Relaxed structures: Pbcn FeAl3Si2(001) on Fm-3m K2Te(110)

4 cells of FeAl3Si2(001) on 3 of K2Te(110), with [110] along [001]; the film is strained by +1.4% and −4.4% in the plane and +1.0% along its normal. The learned potential PET-MAD placed the film on the substrate, for up to three pairs of terminations. DFT then relaxed up to 6 Å on each side of the interface, with the rest of the substrate held and the rest of the film rigid, and the same atoms of each slab alone.

The interface (72 Al, 24 Fe, 42 K, 48 Si and 21 Te atoms), relaxed in r2SCAN+rVV10:
207
Lattice="0 8.1311 0 -17.2487 0 0 0 0 46.08" pbc="T T F"
K -14.379 1.867 6.833
K -8.63 1.867 6.833
K -2.88 1.867 6.833
K -14.378 6.262 6.83
K -8.629 6.262 6.83
K -2.879 6.262 6.83
Te -11.505 8.13 6.899
Te -5.755 8.13 6.899
Te -0.005 8.13 6.899
Te -14.38 4.066 9.57
Te -8.63 4.066 9.57
Te -2.881 4.066 9.57
K -11.502 2.044 9.666
K -5.752 2.044 9.666
K -0.003 2.044 9.666
K -11.502 6.087 9.668
K -5.753 6.087 9.668
K -0.003 6.087 9.668
Te -11.499 0 12.493
Te -5.75 0 12.493
Te 0 0 12.493
K -14.374 2.033 12.493
K -8.624 2.033 12.493
K -2.875 2.033 12.493
K -14.374 6.098 12.493
K -8.624 6.098 12.493
K -2.875 6.098 12.493
K -11.499 2.033 15.368
K -5.75 2.033 15.368
K 0 2.033 15.368
Te -14.374 4.066 15.368
Te -8.624 4.066 15.368
Te -2.875 4.066 15.368
K -11.499 6.098 15.368
K -5.75 6.098 15.368
K 0 6.098 15.368
Te -11.499 0 18.243
Te -5.75 0 18.243
Te 0 0 18.243
K -14.374 2.033 18.243
K -8.624 2.033 18.243
K -2.875 2.033 18.243
K -14.374 6.098 18.243
K -8.624 6.098 18.243
K -2.875 6.098 18.243
K -0.053 1.997 20.971
K -5.723 2.123 20.972
K -0.052 5.973 20.998
K -5.701 6.057 20.989
Te -2.869 4.028 21.077
Te -14.416 4.083 21.12
Te -8.544 4.073 21.057
K -11.338 6.052 21.109
K -11.508 2.134 21.329
Te -5.628 0.119 23.721
Te -0.347 7.968 23.723
K -14.03 6.353 23.816
Te -10.72 8.122 23.901
K -8.061 5.944 24.036
K -3.18 5.963 24.045
K -8.207 2.344 24.122
K -2.943 2.175 24.152
K -15.944 2.81 24.179
Al -5.46 3.943 26.232
Al -0.406 7.032 26.154
Al -5.708 0.479 26.291
Al -13.699 3.85 26.317
Al -10.26 4.431 26.311
Al -1.238 4.388 26.317
Al -9.9 7.898 26.332
Al -14.389 0.412 26.356
Al -16.162 4.96 27.547
Al -3.276 0.931 27.589
Al -7.743 4.934 27.582
Al -12.073 1.008 27.675
Al -0.332 2.22 27.662
Al -9.02 2.277 27.668
Al -4.646 6.221 27.65
Al -13.3 6.295 27.658
Si -7.724 7.511 27.687
Si -3.37 3.507 27.844
Si -6.448 2.271 27.867
Si -2.116 6.252 27.878
Si -15.018 2.263 27.974
Si -10.759 6.232 28.001
Si -16.23 7.654 28.016
Si -11.967 3.483 28.052
Fe -1.188 0.136 28.693
Fe -9.911 0.163 28.711
Fe -5.604 0.151 28.671
Fe -14.151 4.224 28.828
Fe -5.551 4.198 28.789
Fe -1.3 4.243 28.816
Fe -14.201 0.203 28.863
Fe -9.921 4.246 28.865
Si -2.021 2.161 29.596
Si -14.955 6.233 29.629
Si -6.364 6.224 29.556
Si -3.478 7.608 29.634
Al -7.79 0.956 29.738
Al -4.624 2.132 29.743
Si -10.619 2.162 29.673
Si -7.79 3.521 29.702
Si -16.412 3.597 29.68
Si -12.095 7.639 29.677
Al -8.886 6.236 29.773
Al -0.309 6.211 29.764
Al -16.426 1.096 29.927
Al -13.238 2.16 29.902
Al -12.117 5.118 29.943
Al -3.484 5.069 29.854
Al -9.953 0.08 31.11
Al -5.694 0.101 31.083
Al -1.368 0.079 31.094
Al -5.658 4.127 31.122
Al -14.308 4.153 31.149
Al -1.368 4.166 31.135
Al -14.32 0.097 31.155
Al -9.963 4.185 31.158
Al -11.031 2.093 32.428
Al -2.407 2.093 32.428
Al -16.48 3.252 32.399
Al -7.856 3.252 32.399
Al -15.343 6.159 32.428
Al -6.719 6.159 32.428
Al -12.168 7.317 32.399
Al -3.543 7.317 32.399
Si -16.489 0.723 32.554
Si -7.865 0.723 32.554
Si -13.599 2.083 32.62
Si -4.975 2.083 32.62
Si -12.177 4.789 32.554
Si -3.553 4.789 32.554
Si -9.287 6.149 32.62
Si -0.663 6.149 32.62
Fe -14.365 0.041 33.496
Fe -10.057 0.04 33.492
Fe -5.74 0.041 33.496
Fe -1.433 0.04 33.492
Fe -14.369 4.106 33.492
Fe -10.053 4.107 33.496
Fe -5.745 4.106 33.492
Fe -1.428 4.107 33.496
Si -12.175 0.728 34.429
Si -3.551 0.728 34.429
Si -9.286 2.08 34.374
Si -0.661 2.08 34.374
Si -16.487 4.794 34.429
Si -7.863 4.794 34.429
Si -13.598 6.145 34.374
Si -4.974 6.145 34.374
Al -15.349 2.09 34.558
Al -6.724 2.09 34.558
Al -12.165 3.259 34.591
Al -3.54 3.259 34.591
Al -11.037 6.156 34.558
Al -2.412 6.156 34.558
Al -16.477 7.324 34.591
Al -7.852 7.324 34.591
Al -14.303 0.08 35.853
Al -9.994 0.072 35.855
Al -5.678 0.08 35.853
Al -1.37 0.072 35.855
Al -14.306 4.138 35.855
Al -9.991 4.146 35.853
Al -5.682 4.138 35.855
Al -1.366 4.146 35.853
Al -12.131 1.009 37.084
Al -3.506 1.009 37.084
Al -8.916 2.133 37.135
Al -0.291 2.133 37.135
Al -16.443 5.074 37.084
Al -7.819 5.074 37.084
Al -13.228 6.199 37.135
Al -4.604 6.199 37.135
Si -14.988 2.154 37.346
Si -6.364 2.154 37.346
Si -12.106 3.535 37.265
Si -3.482 3.535 37.265
Si -10.676 6.219 37.346
Si -2.051 6.219 37.346
Si -16.419 7.6 37.265
Si -7.794 7.6 37.265
Fe -14.181 0.135 38.192
Fe -5.557 0.135 38.192
Fe -9.913 0.173 38.195
Fe -1.289 0.173 38.195
Fe -14.225 4.238 38.195
Fe -9.869 4.2 38.192
Fe -5.601 4.238 38.195
Fe -1.244 4.2 38.192
Si -10.722 2.196 38.957
Si -2.098 2.196 38.957
Si -16.36 3.49 39.038
Si -7.735 3.49 39.038
Si -15.035 6.262 38.957
Si -6.41 6.262 38.957
Si -12.047 7.556 39.038
Si -3.423 7.556 39.038
Al -13.29 2.202 39.24
Al -4.666 2.202 39.24
Al -8.978 6.267 39.24
Al -0.354 6.267 39.24
Al -16.359 0.921 39.294
Al -7.735 0.921 39.294
Al -12.047 4.986 39.294
Al -3.423 4.986 39.294

The strained slab of Pbcn FeAl3Si2(001) alone (72 Al, 24 Fe and 48 Si atoms), relaxed in r2SCAN+rVV10:
144
Lattice="0 8.1311 0 -17.2487 0 0 0 0 26.88" pbc="T T F"
Al -13.985 3.671 6.936
Al -5.363 3.67 6.937
Al -9.677 7.734 6.937
Al -1.052 7.735 6.937
Al -14.392 0.6 6.963
Al -5.768 0.602 6.963
Al -10.082 4.67 6.964
Al -1.457 4.669 6.964
Al -11.953 0.92 8.167
Al -3.328 0.92 8.167
Al -16.265 4.986 8.168
Al -7.641 4.986 8.167
Al -8.99 2.225 8.258
Al -0.366 2.225 8.257
Al -13.303 6.29 8.256
Al -4.678 6.29 8.257
Si -11.954 3.47 8.471
Si -3.33 3.47 8.47
Si -16.266 7.535 8.47
Si -7.642 7.536 8.469
Si -15.102 2.236 8.71
Si -6.478 2.236 8.712
Si -10.791 6.302 8.714
Si -2.166 6.301 8.713
Fe -14.223 0.188 9.441
Fe -9.857 0.155 9.413
Fe -5.599 0.188 9.441
Fe -1.232 0.155 9.413
Fe -14.169 4.22 9.413
Fe -5.545 4.22 9.414
Fe -9.911 4.254 9.442
Fe -1.287 4.253 9.442
Si -10.64 2.171 10.237
Si -2.016 2.171 10.236
Si -14.952 6.237 10.236
Si -6.328 6.237 10.236
Si -16.424 3.598 10.308
Si -7.8 3.599 10.308
Si -12.113 7.665 10.308
Si -3.488 7.665 10.308
Al -13.195 2.161 10.448
Al -4.57 2.161 10.449
Al -8.882 6.227 10.449
Al -0.258 6.226 10.449
Al -16.441 0.983 10.496
Al -7.817 0.983 10.496
Al -12.13 5.048 10.497
Al -3.505 5.048 10.497
Al -14.305 0.117 11.77
Al -9.982 0.076 11.76
Al -5.681 0.117 11.77
Al -1.357 0.077 11.76
Al -14.294 4.142 11.76
Al -5.67 4.142 11.76
Al -9.993 4.183 11.77
Al -1.369 4.183 11.77
Al -16.476 3.256 13.032
Al -7.852 3.256 13.032
Al -12.164 7.321 13.032
Al -3.54 7.321 13.032
Al -11.027 2.097 13.061
Al -2.403 2.097 13.061
Al -15.34 6.163 13.061
Al -6.715 6.163 13.061
Si -16.486 0.727 13.187
Si -7.861 0.727 13.187
Si -12.174 4.793 13.187
Si -3.549 4.793 13.187
Si -13.595 2.087 13.253
Si -4.971 2.087 13.253
Si -9.283 6.153 13.253
Si -0.659 6.153 13.253
Fe -14.361 0.045 14.129
Fe -10.053 0.044 14.125
Fe -5.737 0.045 14.129
Fe -1.429 0.044 14.125
Fe -14.366 4.11 14.125
Fe -10.049 4.111 14.129
Fe -5.741 4.11 14.125
Fe -1.425 4.111 14.129
Si -9.282 2.084 15.007
Si -0.658 2.084 15.007
Si -13.594 6.149 15.007
Si -4.97 6.149 15.007
Si -12.172 0.732 15.062
Si -3.547 0.732 15.062
Si -16.484 4.798 15.062
Si -7.859 4.798 15.062
Al -15.345 2.094 15.191
Al -6.721 2.094 15.191
Al -12.161 3.263 15.224
Al -3.537 3.263 15.224
Al -11.033 6.16 15.191
Al -2.409 6.16 15.191
Al -16.473 7.328 15.224
Al -7.849 7.328 15.224
Al -14.299 0.084 16.486
Al -9.991 0.076 16.487
Al -5.675 0.084 16.486
Al -1.366 0.076 16.487
Al -14.303 4.142 16.487
Al -9.987 4.149 16.486
Al -5.678 4.142 16.487
Al -1.363 4.149 16.486
Al -12.127 1.013 17.716
Al -3.503 1.013 17.716
Al -16.439 5.078 17.716
Al -7.815 5.078 17.716
Al -8.912 2.137 17.768
Al -0.288 2.137 17.768
Al -13.224 6.203 17.768
Al -4.6 6.203 17.768
Si -12.103 3.539 17.898
Si -3.478 3.539 17.898
Si -16.415 7.604 17.898
Si -7.791 7.604 17.898
Si -14.984 2.158 17.979
Si -6.36 2.158 17.979
Si -10.672 6.223 17.979
Si -2.048 6.223 17.979
Fe -14.177 0.139 18.825
Fe -5.553 0.139 18.825
Fe -9.909 0.177 18.828
Fe -1.285 0.177 18.828
Fe -14.222 4.242 18.828
Fe -9.865 4.204 18.825
Fe -5.597 4.242 18.828
Fe -1.241 4.204 18.825
Si -10.719 2.2 19.59
Si -2.095 2.2 19.59
Si -15.031 6.266 19.59
Si -6.407 6.266 19.59
Si -16.356 3.494 19.671
Si -7.732 3.494 19.671
Si -12.044 7.56 19.671
Si -3.42 7.56 19.671
Al -16.355 0.925 19.927
Al -7.731 0.925 19.927
Al -13.287 2.206 19.873
Al -4.662 2.206 19.873
Al -12.043 4.99 19.927
Al -3.419 4.99 19.927
Al -8.974 6.271 19.873
Al -0.35 6.271 19.873

The interface (72 Al, 24 Fe, 42 K, 48 Si and 21 Te atoms), relaxed in r2SCAN+rVV10:
207
Lattice="0 8.1311 0 -17.2487 0 0 0 0 48" pbc="T T F"
K -14.379 1.867 7.372
K -8.63 1.867 7.372
K -2.88 1.867 7.372
K -14.378 6.262 7.368
K -8.629 6.262 7.368
K -2.879 6.262 7.368
Te -11.505 8.13 7.438
Te -5.755 8.13 7.438
Te -0.005 8.13 7.438
Te -14.38 4.066 10.109
Te -8.63 4.066 10.109
Te -2.881 4.066 10.109
K -11.502 2.044 10.204
K -5.752 2.044 10.204
K -0.003 2.044 10.204
K -11.502 6.087 10.206
K -5.753 6.087 10.206
K -0.003 6.087 10.206
Te -11.499 0 13.032
Te -5.75 0 13.032
Te 0 0 13.032
K -14.374 2.033 13.032
K -8.624 2.033 13.032
K -2.875 2.033 13.032
K -14.374 6.098 13.032
K -8.624 6.098 13.032
K -2.875 6.098 13.032
K -11.499 2.033 15.906
K -5.75 2.033 15.906
K 0 2.033 15.906
Te -14.374 4.066 15.906
Te -8.624 4.066 15.906
Te -2.875 4.066 15.906
K -11.499 6.098 15.906
K -5.75 6.098 15.906
K 0 6.098 15.906
Te -11.499 0 18.781
Te -5.75 0 18.781
Te 0 0 18.781
K -14.374 2.033 18.781
K -8.624 2.033 18.781
K -2.875 2.033 18.781
K -14.374 6.098 18.781
K -8.624 6.098 18.781
K -2.875 6.098 18.781
K -5.741 5.993 21.348
K -11.363 2.052 21.518
K -11.485 5.884 21.466
Te -14.37 3.986 21.597
Te -8.567 4.085 21.63
K -0.1 1.98 21.677
Te -2.906 4.061 21.673
K -0.026 5.949 21.732
K -5.752 2.084 21.751
K -14.238 1.436 23.927
Te -11.202 7.888 24.12
K -8.032 6.186 24.506
K -4.188 5.73 24.59
Te -0.102 7.816 24.641
Te -5.726 0.848 24.856
K -9.359 2.508 24.905
K -14.16 5.955 24.913
K -2.241 2.43 24.963
Al -6.221 3.246 26.362
Al -14.979 3.18 26.545
Al -10.65 7.036 26.517
Al -1.951 7.208 26.537
Al -5.147 0.926 27.609
Al -16.668 7.919 27.624
Al -12.443 3.767 27.654
Al -3.862 3.81 27.715
Al -9.443 5.008 27.677
Al -8.143 7.901 27.696
Al -13.786 1.023 27.771
Al -0.815 5.019 27.777
Si -8.185 2.337 27.95
Si -3.931 6.383 27.937
Si -16.861 2.287 28.026
Si -6.88 5.152 27.998
Si -12.587 6.348 28.013
Si -11.24 1.097 28.118
Si -2.592 1.074 28.088
Si -15.504 5.139 28.089
Fe -10.34 3.044 28.846
Fe -6.042 3.054 28.84
Fe -14.658 7.12 28.847
Fe -6.025 7.094 28.824
Fe -1.719 3.047 28.858
Fe -14.685 3.086 28.95
Fe -1.706 7.141 28.864
Fe -10.394 7.174 28.865
Si -6.769 0.999 29.63
Si -11.104 5.083 29.636
Si -15.427 1.018 29.722
Si -3.964 2.357 29.747
Si -2.517 5.087 29.66
Si -8.283 6.44 29.72
Si -16.872 6.494 29.733
Si -12.591 2.432 29.778
Al -9.372 1.001 29.892
Al -0.768 0.984 29.911
Al -8.256 3.912 29.902
Al -13.701 5.048 29.934
Al -5.099 5.045 29.877
Al -3.957 7.946 29.904
Al -12.593 7.978 29.949
Al -16.891 3.914 29.957
Al -14.789 3.009 31.231
Al -10.445 2.99 31.181
Al -6.156 2.996 31.186
Al -1.844 2.993 31.188
Al -14.773 7.059 31.194
Al -10.458 7.078 31.193
Al -6.151 7.061 31.17
Al -1.842 7.071 31.196
Al -15.812 0.936 32.488
Al -7.188 0.936 32.488
Al -12.637 2.095 32.459
Al -4.013 2.095 32.459
Al -11.5 5.002 32.488
Al -2.876 5.002 32.488
Al -16.949 6.16 32.459
Al -8.325 6.16 32.459
Si -16.959 3.632 32.613
Si -8.334 3.632 32.613
Si -12.646 7.697 32.613
Si -4.022 7.697 32.613
Si -9.756 0.926 32.679
Si -1.132 0.926 32.679
Si -14.068 4.992 32.679
Si -5.444 4.992 32.679
Fe -10.526 2.949 33.552
Fe -1.902 2.949 33.552
Fe -14.834 2.95 33.556
Fe -6.21 2.95 33.556
Fe -14.839 7.015 33.552
Fe -10.522 7.016 33.556
Fe -6.214 7.015 33.552
Fe -1.897 7.016 33.556
Si -14.067 0.923 34.434
Si -5.443 0.923 34.434
Si -9.755 4.988 34.434
Si -1.131 4.988 34.434
Si -12.645 3.637 34.488
Si -4.02 3.637 34.488
Si -16.957 7.702 34.488
Si -8.332 7.702 34.488
Al -11.506 0.933 34.618
Al -2.882 0.933 34.618
Al -15.818 4.999 34.618
Al -7.194 4.999 34.618
Al -16.946 2.102 34.65
Al -8.322 2.102 34.65
Al -12.634 6.168 34.65
Al -4.01 6.168 34.65
Al -14.764 2.978 35.903
Al -10.457 2.993 35.929
Al -6.139 2.978 35.903
Al -1.833 2.993 35.929
Al -10.451 7.043 35.903
Al -1.827 7.043 35.903
Al -14.769 7.059 35.929
Al -6.145 7.059 35.929
Al -13.702 0.997 37.244
Al -5.077 0.997 37.244
Al -12.61 3.944 37.157
Al -3.985 3.944 37.157
Al -9.39 5.063 37.244
Al -0.765 5.063 37.244
Al -16.922 8.01 37.157
Al -8.297 8.01 37.157
Si -11.132 1.001 37.422
Si -2.508 1.001 37.422
Si -16.855 2.394 37.388
Si -8.231 2.394 37.388
Si -15.444 5.067 37.422
Si -6.82 5.067 37.422
Si -12.543 6.46 37.388
Si -3.919 6.46 37.388
Fe -14.661 3.065 38.208
Fe -6.036 3.065 38.208
Fe -10.349 7.131 38.208
Fe -1.724 7.131 38.208
Fe -10.364 3.078 38.267
Fe -1.74 3.078 38.267
Fe -14.677 7.144 38.267
Fe -6.052 7.144 38.267
Si -15.497 0.983 39.111
Si -6.872 0.983 39.111
Si -12.455 2.366 39.129
Si -3.831 2.366 39.129
Si -11.184 5.049 39.111
Si -2.56 5.049 39.111
Si -16.767 6.432 39.129
Si -8.143 6.432 39.129
Al -9.473 1.079 39.393
Al -0.849 1.079 39.393
Al -13.786 5.145 39.393
Al -5.161 5.145 39.393
Al -16.872 3.85 39.455
Al -8.248 3.85 39.455
Al -12.56 7.915 39.455
Al -3.936 7.915 39.455
Al -14.531 2.804 40.65
Al -5.907 2.804 40.65
Al -10.219 6.869 40.65
Al -1.595 6.869 40.65

The strained slab of Pbcn FeAl3Si2(001) alone (72 Al, 24 Fe and 48 Si atoms), relaxed in r2SCAN+rVV10:
144
Lattice="0 8.1311 0 -17.2487 0 0 0 0 28" pbc="T T F"
Al -14.979 3.191 6.893
Al -6.355 3.191 6.893
Al -10.667 7.257 6.893
Al -2.042 7.257 6.893
Al -12.453 3.821 8.13
Al -3.828 3.821 8.131
Al -16.765 7.887 8.13
Al -8.14 7.887 8.13
Al -13.765 0.985 8.208
Al -5.141 0.985 8.208
Al -9.453 5.051 8.208
Al -0.829 5.051 8.208
Si -16.893 2.303 8.396
Si -8.27 2.302 8.395
Si -12.582 6.368 8.395
Si -3.957 6.368 8.395
Si -11.218 1.101 8.508
Si -2.594 1.101 8.508
Si -15.53 5.166 8.508
Si -6.906 5.166 8.508
Fe -14.672 3.078 9.319
Fe -10.357 3.061 9.292
Fe -6.047 3.078 9.319
Fe -1.733 3.061 9.292
Fe -14.669 7.126 9.292
Fe -10.36 7.144 9.319
Fe -6.045 7.126 9.292
Fe -1.735 7.144 9.319
Si -15.447 1.027 10.125
Si -6.823 1.027 10.125
Si -11.136 5.093 10.125
Si -2.511 5.093 10.125
Si -12.584 2.4 10.195
Si -3.959 2.4 10.195
Si -16.896 6.465 10.194
Si -8.272 6.465 10.195
Al -9.408 1.001 10.341
Al -0.784 1.001 10.341
Al -13.72 5.067 10.341
Al -5.096 5.067 10.341
Al -16.89 3.891 10.373
Al -8.266 3.891 10.372
Al -12.578 7.957 10.372
Al -3.954 7.957 10.372
Al -14.784 3.013 11.645
Al -10.46 3.011 11.635
Al -6.16 3.013 11.644
Al -1.836 3.01 11.635
Al -14.772 7.076 11.635
Al -10.473 7.079 11.644
Al -6.148 7.076 11.635
Al -1.848 7.079 11.644
Al -15.817 0.943 12.933
Al -7.192 0.943 12.933
Al -12.641 2.102 12.903
Al -4.017 2.102 12.903
Al -11.505 5.008 12.933
Al -2.88 5.008 12.933
Al -16.953 6.167 12.903
Al -8.329 6.167 12.903
Si -9.761 0.933 13.124
Si -1.136 0.933 13.124
Si -16.963 3.638 13.058
Si -8.338 3.638 13.058
Si -14.073 4.999 13.124
Si -5.448 4.999 13.124
Si -12.651 7.704 13.058
Si -4.026 7.704 13.058
Fe -14.838 2.957 14.001
Fe -10.53 2.956 13.997
Fe -6.214 2.957 14.001
Fe -1.906 2.956 13.997
Fe -14.843 7.021 13.997
Fe -10.526 7.022 14.001
Fe -6.218 7.021 13.997
Fe -1.902 7.022 14.001
Si -14.071 0.929 14.879
Si -5.447 0.929 14.879
Si -12.649 3.643 14.933
Si -4.024 3.643 14.933
Si -9.759 4.995 14.879
Si -1.135 4.995 14.879
Si -16.961 7.709 14.933
Si -8.337 7.709 14.933
Al -11.51 0.94 15.063
Al -2.886 0.94 15.063
Al -16.95 2.108 15.095
Al -8.326 2.108 15.095
Al -15.822 5.005 15.063
Al -7.198 5.005 15.063
Al -12.638 6.174 15.095
Al -4.014 6.174 15.095
Al -14.768 2.984 16.348
Al -6.143 2.984 16.348
Al -10.456 7.05 16.348
Al -1.831 7.05 16.348
Al -10.461 3 16.374
Al -1.837 3 16.374
Al -14.773 7.065 16.374
Al -6.149 7.065 16.374
Al -12.614 3.951 17.602
Al -3.99 3.951 17.602
Al -16.926 8.016 17.602
Al -8.302 8.016 17.602
Al -13.706 1.004 17.689
Al -5.082 1.004 17.689
Al -9.394 5.07 17.689
Al -0.769 5.07 17.689
Si -16.86 2.401 17.833
Si -8.235 2.401 17.833
Si -12.547 6.467 17.833
Si -3.923 6.467 17.833
Si -11.136 1.008 17.867
Si -2.512 1.008 17.867
Si -15.448 5.073 17.867
Si -6.824 5.073 17.867
Fe -14.665 3.072 18.652
Fe -10.369 3.085 18.712
Fe -6.041 3.072 18.652
Fe -1.744 3.085 18.712
Fe -10.353 7.137 18.652
Fe -1.728 7.137 18.652
Fe -14.681 7.15 18.712
Fe -6.056 7.15 18.712
Si -15.501 0.99 19.556
Si -6.876 0.99 19.556
Si -12.459 2.373 19.573
Si -3.835 2.373 19.573
Si -11.189 5.056 19.556
Si -2.564 5.056 19.556
Si -16.771 6.439 19.573
Si -8.147 6.439 19.573
Al -9.478 1.086 19.838
Al -0.853 1.086 19.838
Al -13.79 5.151 19.838
Al -5.165 5.151 19.838
Al -16.877 3.857 19.9
Al -8.252 3.857 19.9
Al -12.565 7.922 19.9
Al -3.94 7.922 19.9
Al -14.536 2.811 21.094
Al -5.911 2.811 21.094
Al -10.223 6.876 21.094
Al -1.599 6.876 21.094

The interface (72 Al, 24 Fe, 42 K, 48 Si and 21 Te atoms), relaxed in r2SCAN+rVV10:
207
Lattice="0 8.1311 0 -17.2487 0 0 0 0 46.08" pbc="T T F"
K -14.378 6.262 6.648
K -8.629 6.262 6.648
K -2.879 6.262 6.648
K -14.379 1.867 6.652
K -8.63 1.867 6.652
K -2.88 1.867 6.652
Te -11.505 8.13 6.718
Te -5.755 8.13 6.718
Te -0.005 8.13 6.718
Te -14.38 4.066 9.389
Te -8.63 4.066 9.389
Te -2.881 4.066 9.389
K -11.502 2.044 9.485
K -5.752 2.044 9.485
K -0.003 2.044 9.485
K -11.502 6.087 9.487
K -5.753 6.087 9.487
K -0.003 6.087 9.487
Te -11.499 0 12.312
Te -5.75 0 12.312
Te 0 0 12.312
K -14.374 2.033 12.312
K -8.624 2.033 12.312
K -2.875 2.033 12.312
K -14.374 6.098 12.312
K -8.624 6.098 12.312
K -2.875 6.098 12.312
K -11.499 2.033 15.187
K -5.75 2.033 15.187
K 0 2.033 15.187
Te -14.374 4.066 15.187
Te -8.624 4.066 15.187
Te -2.875 4.066 15.187
K -11.499 6.098 15.187
K -5.75 6.098 15.187
K 0 6.098 15.187
Te -11.499 0 18.061
Te -5.75 0 18.061
Te 0 0 18.061
K -14.374 2.033 18.061
K -8.624 2.033 18.061
K -2.875 2.033 18.061
K -14.374 6.098 18.061
K -8.624 6.098 18.061
K -2.875 6.098 18.061
K -5.702 5.92 20.755
K -5.653 1.956 20.864
K -11.506 2.111 20.91
K -0.049 2.115 20.932
Te -8.565 3.993 20.906
Te -14.449 4.138 20.944
Te -2.846 4.058 20.887
K -11.454 6.039 20.946
K -0.113 6.167 20.902
Te -5.454 7.8 23.526
Te -11.404 0.03 23.64
K -8.3 1.783 23.641
K -14.725 6.362 23.634
K -8.453 6.05 23.776
K -14.376 2.179 23.882
K -3.277 2.324 23.902
K -2.603 5.953 23.896
Te -0.324 0.4 23.951
Al -5.011 7.358 26.239
Al -10.571 0.424 26.307
Al -0.466 3.267 26.427
Al -1.863 0.434 26.463
Al -9.2 3.281 26.527
Al -6.159 4.525 26.518
Al -13.378 7.313 26.544
Al -14.714 4.529 26.58
Si -0.482 5.812 26.736
Si -7.915 0.458 26.822
Si -4.852 1.736 26.832
Si -12.116 4.535 26.833
Si -3.546 4.537 26.819
Si -16.264 0.458 26.884
Si -13.426 1.704 26.881
Si -9.182 5.821 26.866
Fe -2.704 2.5 27.545
Fe -2.674 6.543 27.529
Fe -15.587 2.462 27.602
Fe -11.341 2.504 27.605
Fe -7.006 2.472 27.591
Fe -11.296 6.516 27.644
Fe -15.624 6.574 27.601
Fe -7.064 6.568 27.589
Si -11.995 0.415 28.446
Si -3.485 0.406 28.414
Si -0.586 1.763 28.401
Si -16.399 4.487 28.436
Si -4.898 5.947 28.39
Si -9.23 1.789 28.482
Si -7.773 4.479 28.456
Si -13.511 5.861 28.532
Al -6.063 0.39 28.585
Al -1.737 4.474 28.59
Al -0.612 7.409 28.637
Al -13.537 3.348 28.723
Al -4.935 3.38 28.694
Al -10.369 4.458 28.689
Al -9.263 7.448 28.702
Al -14.574 0.384 28.758
Al -15.753 2.389 29.919
Al -11.413 2.403 29.934
Al -7.103 2.382 29.919
Al -2.781 2.407 29.897
Al -15.758 6.478 29.924
Al -11.413 6.468 29.947
Al -7.1 6.485 29.913
Al -2.792 6.468 29.893
Al -12.425 0.352 31.224
Al -3.801 0.351 31.203
Al -9.279 1.523 31.181
Al -0.676 1.507 31.191
Al -16.756 4.409 31.218
Al -8.112 4.414 31.206
Al -13.607 5.584 31.183
Al -4.966 5.583 31.165
Si -13.591 3.05 31.338
Si -4.966 3.05 31.338
Si -9.278 7.115 31.338
Si -0.654 7.115 31.338
Si -15.013 0.344 31.405
Si -6.388 0.344 31.405
Si -10.701 4.41 31.405
Si -2.076 4.41 31.405
Fe -15.783 2.367 32.277
Fe -11.466 2.368 32.281
Fe -7.158 2.367 32.277
Fe -2.842 2.368 32.281
Fe -15.778 6.434 32.281
Fe -11.47 6.433 32.277
Fe -7.154 6.434 32.281
Fe -2.846 6.433 32.277
Si -10.699 0.341 33.159
Si -2.075 0.341 33.159
Si -9.277 3.055 33.213
Si -0.652 3.055 33.213
Si -15.011 4.406 33.159
Si -6.387 4.406 33.159
Si -13.589 7.12 33.213
Si -4.964 7.12 33.213
Al -16.762 0.351 33.343
Al -8.138 0.351 33.343
Al -12.45 4.417 33.343
Al -3.826 4.417 33.343
Al -13.578 1.52 33.376
Al -4.954 1.52 33.376
Al -9.266 5.585 33.376
Al -0.642 5.585 33.376
Al -15.732 2.428 34.636
Al -11.407 2.385 34.641
Al -7.107 2.428 34.636
Al -2.783 2.385 34.641
Al -15.719 6.451 34.641
Al -11.419 6.494 34.636
Al -7.095 6.451 34.641
Al -2.795 6.494 34.636
Al -10.253 0.405 35.931
Al -1.629 0.405 35.931
Al -9.263 3.333 35.878
Al -0.638 3.333 35.878
Al -14.566 4.47 35.931
Al -5.941 4.47 35.931
Al -13.575 7.398 35.878
Al -4.95 7.398 35.878
Si -13.53 1.836 36.073
Si -4.906 1.836 36.073
Si -9.218 5.902 36.073
Si -0.594 5.902 36.073
Si -16.329 0.421 36.16
Si -7.705 0.421 36.16
Si -12.017 4.487 36.16
Si -3.393 4.487 36.16
Fe -15.602 2.506 36.975
Fe -11.259 2.463 36.993
Fe -6.978 2.506 36.975
Fe -2.635 2.463 36.993
Fe -15.571 6.529 36.993
Fe -6.947 6.529 36.993
Fe -11.29 6.572 36.975
Fe -2.666 6.572 36.975
Si -12.18 0.465 37.642
Si -3.555 0.465 37.642
Si -16.492 4.531 37.642
Si -7.868 4.531 37.642
Si -9.063 1.768 37.894
Si -0.439 1.768 37.894
Si -13.375 5.833 37.894
Si -4.751 5.833 37.894
Al -14.726 0.455 38.196
Al -6.102 0.455 38.196
Al -13.363 3.244 38.199
Al -4.739 3.244 38.199
Al -10.414 4.52 38.196
Al -1.79 4.52 38.196
Al -9.051 7.309 38.199
Al -0.427 7.309 38.199
Al -15.809 2.917 39.442
Al -7.184 2.917 39.442
Al -11.496 6.983 39.442
Al -2.872 6.983 39.442
Al -11.097 1.888 39.452
Al -2.472 1.888 39.452
Al -15.409 5.953 39.452
Al -6.785 5.953 39.452
